Relaxed point defects in Zr5PdGe2 (Cmcm)

Each is one defect in a periodic cell, named by the atoms that it adds and removes. Nearby atoms may have rearranged, and its site needn't be the most stable one. Unless it was free, the lattice is the bulk crystal's, which may come from another functional.

One interstitial He atom (Ge12HePd6Zr30), relaxed in r2SCAN with the lattice free:
49
Lattice="0.0001 8.0766 -5.5638 7.1274 4.0375 -11.1287 -7.1273 4.0376 -11.1287" pbc="T T T"
Pd -0.046 11.464 -23.661
Zr -0.046 14.289 -23.671
Zr 2.358 12.163 -22.263
Zr -0.046 10.043 -20.864
Pd -0.046 12.861 -20.891
Zr -2.457 12.165 -19.476
Zr 2.364 12.165 -19.476
Zr -1.829 9.177 -18.103
Zr 1.736 9.177 -18.103
Ge -4.434 10.626 -18.083
Ge 4.342 10.626 -18.083
Pd -0.046 11.421 -18.097
Zr -4.772 8.129 -16.703
Zr 4.679 8.128 -16.703
Zr -0.046 10.062 -15.367
Ge -4.435 5.624 -15.307
Ge 4.342 5.623 -15.307
Zr -1.823 7.062 -15.335
Zr 1.73 7.062 -15.335
Ge -2.782 9.662 -15.319
Ge 2.689 9.662 -15.319
Zr -5.401 11.112 -15.313
Zr 5.308 11.112 -15.313
Zr -4.755 8.125 -13.919
Zr 4.663 8.125 -13.919
Zr -5.396 5.141 -12.521
Zr 5.303 5.14 -12.521
Zr -0.046 6.134 -12.522
Ge -2.762 6.601 -12.523
Ge 2.669 6.601 -12.523
He -0.046 8.306 -12.528
Zr -1.921 9.225 -12.53
Zr 1.829 9.225 -12.53
Zr -2.461 4.089 -11.138
Zr 2.368 4.089 -11.138
Zr 4.676 8.125 -11.134
Pd -0.046 4.785 -9.729
Ge -4.435 5.629 -9.748
Ge 4.342 5.628 -9.748
Zr -1.823 7.064 -9.712
Zr 1.731 7.064 -9.712
Zr -2.457 4.091 -8.36
Zr 2.364 4.091 -8.36
Ge -4.446 2.559 -6.969
Ge 4.353 2.559 -6.969
Pd -0.046 3.372 -6.97
Zr -0.046 6.205 -6.954
Pd -0.046 4.786 -4.171
Zr -0.046 1.987 -4.13
